Relaxed surfaces of SnGe9Si6 (F-43m)

Miller indices refer to the conventional cell with roughly a = 11.3 Å. A slab's termination, or an adsorbate's site, needn't be the most stable one. Unless it was free, the lattice is the bulk crystal's, which may come from another functional.

A (311) slab (36 Ge, 24 Si and 4 Sn atoms), relaxed in r2SCAN with the first 24 atoms held:
64
Lattice="7.965 0 0 -3.9825 13.2084 0 0 0 27.832" pbc="T T F"
Si 1.995 2.998 11.788
Si 5.97 2.998 11.788
Ge 0 9.606 11.79
Si 3.982 9.604 11.795
Ge 2.086 0.629 12.154
Ge 5.879 0.629 12.154
Ge 0 7.18 12.219
Ge 3.982 7.262 12.315
Sn 0 0 13.488
Si 3.982 0.002 13.483
Si 1.995 6.608 13.49
Si 5.97 6.608 13.49
Ge 1.971 4.209 13.899
Ge 5.994 4.209 13.899
Ge 3.982 10.693 13.933
Ge 0 10.819 13.934
Si 0 3.6 15.191
Ge 3.982 3.602 15.186
Si -1.995 10.203 15.184
Si 1.995 10.203 15.184
Ge 3.982 1.176 15.615
Ge -2.086 7.833 15.55
Ge 2.086 7.833 15.55
Ge 0 1.258 15.711
Ge 0.054 10.572 7.17
Ge 4.127 10.423 8.006
Ge -1.67 6.754 8.206
Ge 7.256 2.146 8.3
Si -1.724 9.281 8.378
Si 1.917 9.408 8.357
Ge 0.02 12.746 8.676
Ge 3.985 12.905 8.868
Si 4.955 1.724 8.967
Ge 1.958 7.118 9.156
Sn 4.275 6.092 9.84
Si -0.078 6.098 10.001
Si -1.932 12.637 10.112
Si 1.981 12.567 10.146
Ge 4.004 3.471 10.449
Ge -0.025 3.554 10.423
Ge 2.003 10.211 10.637
Ge -2.033 10.287 10.571
Si 2.009 0.607 16.851
Si 5.956 0.607 16.852
Si 3.983 7.251 16.937
Sn 0 7.195 17.045
Ge -1.93 11.45 17.218
Ge 1.928 11.449 17.218
Ge 3.976 4.761 17.347
Ge 0.003 4.587 17.448
Ge 3.982 11.278 18.548
Si -0.001 11.148 18.644
Si 2.04 4.045 18.67
Si 5.921 4.045 18.658
Ge 2.12 1.575 19.082
Ge 5.837 1.576 19.083
Ge 3.984 8.758 19.061
Si -0.005 0.505 19.307
Ge 0.002 8.75 19.332
Si -2.03 7.522 19.691
Si 2.036 7.525 19.698
Sn 3.978 0.072 20.476
Ge 5.316 5.444 20.586
Ge 2.666 5.45 20.584

A (110) slab (27 Ge, 18 Si and 3 Sn atoms), relaxed in r2SCAN:
48
Lattice="7.965 0 0 0 11.2642 0 0 0 26.4166" pbc="T T F"
Ge 0 9.587 6.686
Ge 3.982 10.004 7.1
Si 1.999 8.797 7.815
Si 5.966 8.797 7.815
Sn 0 11.173 8.84
Ge 0 5.303 8.925
Si 3.982 11.242 9.219
Ge 2.092 1.432 9.251
Ge 5.873 1.432 9.251
Ge 1.862 6.94 9.314
Ge 6.103 6.94 9.314
Si 3.982 5.923 9.7
Ge 3.982 4.006 11.053
Si 1.917 2.772 11.211
Si 6.048 2.772 11.211
Ge 0 4.256 11.184
Si 1.967 8.468 11.23
Si 5.998 8.468 11.23
Ge 3.982 9.825 11.209
Ge 0 9.879 11.245
Si 0 0.026 13.208
Ge 1.981 1.401 13.208
Ge 5.984 1.401 13.208
Si 0 5.596 13.208
Sn 3.982 5.614 13.208
Ge 1.861 7.106 13.208
Ge 6.104 7.106 13.208
Ge 3.982 11.244 13.208
Si 1.917 2.772 15.205
Si 6.048 2.772 15.205
Ge 0 4.256 15.232
Si 1.967 8.468 15.187
Si 5.998 8.468 15.187
Ge 3.982 9.825 15.208
Ge 0 9.879 15.171
Ge 3.982 4.006 15.364
Si 3.982 5.923 16.716
Ge 1.862 6.94 17.102
Ge 6.103 6.94 17.102
Ge 2.092 1.432 17.166
Ge 5.873 1.432 17.166
Si 3.982 11.242 17.198
Ge 0 5.303 17.492
Sn 0 11.173 17.577
Si 1.999 8.797 18.601
Si 5.966 8.797 18.601
Ge 3.982 10.004 19.317
Ge 0 9.587 19.731

A (311) slab (36 Ge, 24 Si and 4 Sn atoms), relaxed in r2SCAN with the first 24 atoms held:
64
Lattice="7.965 0 0 -3.9825 13.2084 0 0 0 27.7686" pbc="T T F"
Si 1.987 5.407 11.711
Si 5.978 5.407 11.711
Sn 0 12.008 11.709
Si 3.982 12.01 11.704
Ge 2.011 3.008 12.121
Ge 5.954 3.008 12.121
Ge 0 9.492 12.154
Ge 3.982 9.618 12.155
Ge 0 2.402 13.407
Si 3.982 2.399 13.412
Si -1.987 9.002 13.405
Si 1.987 9.002 13.405
Ge -1.897 6.633 13.771
Ge 1.897 6.633 13.771
Ge 3.982 13.184 13.836
Ge 3.982 0.057 13.933
Si 0 6.006 15.1
Sn 3.982 6.004 15.105
Si -1.987 12.612 15.107
Si 1.987 12.612 15.107
Ge -2.011 10.213 15.517
Ge 2.011 10.213 15.517
Ge 3.982 3.488 15.55
Ge 0 3.614 15.551
Ge 4.086 12.856 6.969
Si 3.599 4.834 8.229
Ge -1.943 8.927 8.337
Ge 0.009 1.926 8.47
Si -2.711 11.302 8.497
Si 2.8 11.413 8.539
Sn 0.975 4.41 8.559
Ge 2.102 9.231 9.056
Ge 3.928 2.722 9.198
Ge 4.181 8.359 9.949
Si -0.06 8.524 9.938
Si 1.912 1.727 10.036
Si 6.044 1.868 9.978
Ge 3.971 5.931 10.446
Ge 0 6.079 10.415
Ge -2.108 12.582 10.394
Ge 2.093 12.714 10.403
Si 2.013 2.932 16.734
Si 5.944 2.947 16.762
Ge 0.002 9.577 16.787
Si 4.003 9.741 16.898
Ge 2.004 0.59 17.176
Ge 5.946 0.6 17.191
Ge -0.017 7.155 17.27
Ge 3.992 7.314 17.354
Si -0.009 13.183 18.418
Si 1.971 6.465 18.512
Si 5.958 6.574 18.563
Sn 0.005 0.532 18.86
Ge 1.858 4.045 18.878
Ge 6.186 4.128 18.895
Ge 0.047 10.771 18.95
Ge 3.913 11.064 19.095
Ge 4.041 3.168 19.615
Si -2.08 9.886 19.66
Ge 2.863 8.077 20.017
Si 0.024 3.035 20.226
Si 2.01 10.238 20.325
Ge 3.68 1.03 20.599
Ge 5.353 7.799 20.605

A (100) slab (18 Ge, 12 Si and 2 Sn atoms), relaxed in r2SCAN with the first 16 atoms held:
32
Lattice="7.965 0 0 0 7.965 0 0 0 24.1275" pbc="T T F"
Si 1.987 1.995 9.962
Si 5.978 1.995 9.962
Si 1.987 5.97 9.962
Si 5.978 5.97 9.962
Ge 1.897 3.982 11.303
Ge 6.068 3.982 11.303
Ge 2.011 0 11.355
Ge 5.954 0 11.355
Ge 0 0 12.778
Si 3.982 0 12.783
Si 0 3.982 12.772
Sn 3.982 3.982 12.778
Ge 0 2.011 14.2
Ge 0 5.954 14.2
Ge 3.982 1.897 14.253
Ge 3.982 6.068 14.253
Sn 7.334 0 6.691
Ge 3.294 3.982 6.999
Si 4.829 0 7.773
Si 0.961 3.982 7.888
Ge 7.95 1.911 8.541
Ge 7.95 6.054 8.541
Ge 3.945 2.078 8.565
Ge 3.945 5.887 8.565
Si 5.968 1.871 15.643
Si 1.953 2.066 15.634
Si 1.953 5.899 15.634
Si 5.968 6.094 15.643
Ge 6.866 3.982 16.413
Ge 2.854 0 16.509
Ge 5.462 0 17.237
Ge 1.422 3.982 17.151

A (111) slab (18 Ge, 12 Si and 2 Sn atoms), relaxed in r2SCAN with the first 16 atoms held:
32
Lattice="7.965 0 0 -3.9825 6.8979 0 0 0 24.8562" pbc="T T F"
Ge 2.086 1.204 10.361
Ge 5.879 1.204 10.361
Ge 3.982 4.489 10.361
Ge 0 4.599 10.425
Sn 0 0 11.213
Si 3.982 0.005 11.21
Si 1.995 3.447 11.21
Si 5.97 3.447 11.21
Ge -1.971 3.461 13.643
Ge 1.971 3.461 13.643
Ge 0 6.875 13.643
Ge 0 0 13.767
Si 0 2.295 14.468
Ge 3.982 2.299 14.465
Si -1.995 5.751 14.468
Si 1.995 5.751 14.468
Ge 3.982 2.299 6.659
Ge 0 2.215 7.49
Ge -2.064 5.79 7.49
Ge 2.064 5.79 7.49
Si 2.139 1.235 7.922
Si 5.826 1.235 7.922
Si 3.982 4.428 7.922
Ge 0 4.599 7.902
Ge 0 2.413 16.908
Ge -1.892 5.691 16.908
Ge 1.892 5.691 16.908
Ge 3.982 2.299 16.982
Si 1.939 1.119 17.301
Si 6.026 1.119 17.301
Si 3.982 4.659 17.301
Sn 0 4.599 18.474

A (210) slab (45 Ge, 30 Si and 5 Sn atoms), relaxed in r2SCAN with the first 28 atoms held:
80
Lattice="11.2642 0 0 -5.6321 12.5937 0 0 0 26.8482" pbc="T T F"
Si 0.006 1.259 11.529
Si 5.626 1.259 11.529
Si -2.816 7.554 11.534
Si 2.816 7.559 11.524
Ge -1.475 12.054 12.128
Ge 1.422 5.674 12.177
Ge 7.107 5.697 12.248
Ge 4.21 11.983 12.152
Si 2.816 3.773 12.786
Si 8.448 3.783 12.791
Sn 0 10.075 12.788
Ge 5.632 10.075 12.788
Ge 1.475 1.859 13.328
Ge 7.054 1.883 13.399
Ge -1.475 8.096 13.448
Ge 4.21 8.167 13.424
Si 2.816 0.003 14.042
Si -0.006 6.297 14.047
Si 5.638 6.297 14.047
Si 2.816 12.591 14.052
Ge -1.475 4.498 14.647
Ge 4.21 4.427 14.671
Ge -4.21 10.711 14.696
Ge 1.475 10.735 14.767
Sn 0 2.519 15.307
Ge 5.632 2.519 15.307
Si -2.816 8.811 15.304
Si 2.816 8.821 15.309
Ge 1.809 8.609 7.17
Ge -3.788 8.591 7.269
Ge 7.244 4.239 7.774
Ge 1.469 4.271 8.02
Sn 10.188 0.285 8.189
Ge 3.766 10.287 8.236
Si 2.42 6.533 8.252
Si 8.146 6.466 8.258
Ge -1.8 10.389 8.307
Ge 4.563 0.224 8.441
Si 0.079 8.862 8.931
Si 2.935 2.229 8.982
Si 8.514 2.373 8.982
Si 5.686 8.899 8.954
Ge 1.259 0.589 9.604
Ge 6.877 0.624 9.593
Ge 4.309 7.006 9.622
Ge -1.257 6.944 9.68
Sn 5.848 4.933 10.052
Ge 0.154 4.953 10.169
Si 2.769 11.381 10.241
Si -2.9 11.365 10.287
Ge 1.478 9.416 10.797
Ge 4.169 3.037 10.902
Ge 9.843 3.105 10.906
Ge 7.034 9.433 10.901
Ge 9.795 0.486 15.945
Ge 4.209 0.606 15.888
Ge 1.394 6.987 15.947
Ge 7.035 6.959 15.943
Si 8.566 5.143 16.622
Si 2.976 5.168 16.637
Si 5.562 11.221 16.585
Si -0.064 11.318 16.556
Ge 7.292 3.133 17.194
Ge -1.627 9.56 17.234
Ge 1.753 3.2 17.307
Ge 3.934 9.515 17.304
Si 8.544 1.129 17.88
Si 2.971 1.171 17.87
Ge 0.132 7.892 17.959
Sn 5.78 7.772 18.173
Si 1.689 9.961 18.326
Si -3.848 10.062 18.364
Si 5.325 3.336 18.501
Si -0.283 3.457 18.453
Ge -4.598 12.35 18.529
Ge 1.008 12.282 18.567
Ge -1.387 5.64 18.72
Ge 4.142 5.458 18.834
Ge 4.728 1.276 19.611
Ge 10.345 1.384 19.571

A (100) slab (36 Ge, 24 Si and 4 Sn atoms), relaxed in r2SCAN:
64
Lattice="11.2642 0 0 0 11.2642 0 0 0 25.5554" pbc="T T F"
Sn 0.3 10.548 6.791
Si 3.236 2.254 7.317
Ge 5.12 0.849 7.891
Si 2.051 8.889 7.968
Ge 9.58 3.848 8.281
Ge 1.14 6.762 8.446
Ge 1.34 1.184 8.524
Ge 7.378 1.722 8.565
Ge 9.645 9.595 8.628
Ge 4.222 9.883 8.616
Ge 3.969 3.889 8.809
Ge 7.845 7.645 8.977
Si 11.21 2.728 9.811
Si 8.604 5.516 9.858
Si 2.774 5.661 9.883
Si 0.045 8.445 9.947
Si 8.439 11.244 9.942
Si 5.759 2.879 10.014
Si 5.737 8.493 9.958
Si 2.796 0.026 10.07
Ge 1.475 4.049 11.187
Ge 9.861 1.368 11.332
Ge 4.166 1.577 11.315
Ge 4.256 7.03 11.27
Ge 9.8 7.135 11.309
Ge 7.125 4.299 11.386
Ge 1.417 9.817 11.404
Ge 7.113 9.871 11.4
Sn 11.247 5.513 12.703
Si 2.851 8.408 12.741
Si 2.828 2.849 12.801
Si 8.46 2.783 12.754
Ge 5.636 5.659 12.761
Si 8.483 8.489 12.815
Ge 0.003 11.237 12.794
Sn 5.615 0.119 12.853
Ge 1.493 1.333 14.169
Ge 9.798 4.055 14.24
Ge 4.229 4.264 14.223
Ge 1.481 7.025 14.156
Ge 7.049 7.079 14.151
Ge 4.168 9.761 14.247
Ge 9.888 9.866 14.286
Ge 7.107 1.583 14.368
Si 0.127 2.753 15.541
Si 8.428 5.606 15.485
Si 2.807 5.652 15.613
Si 0.105 8.404 15.597
Si 5.677 8.451 15.608
Si 2.972 0.116 15.698
Si 5.578 2.904 15.744
Si 8.406 11.235 15.672
Ge 2.213 9.252 16.578
Ge 9.601 1.743 16.747
Ge 9.854 7.013 16.939
Ge 4.013 7.301 16.927
Ge 1.746 3.91 16.99
Ge 6.972 4.448 17.031
Ge 6.772 10.134 17.109
Ge 3.948 1.785 17.275
Si 7.683 8.007 17.587
Ge 10.752 4.783 17.664
Si 8.868 3.378 18.239
Sn 5.932 6.348 18.764
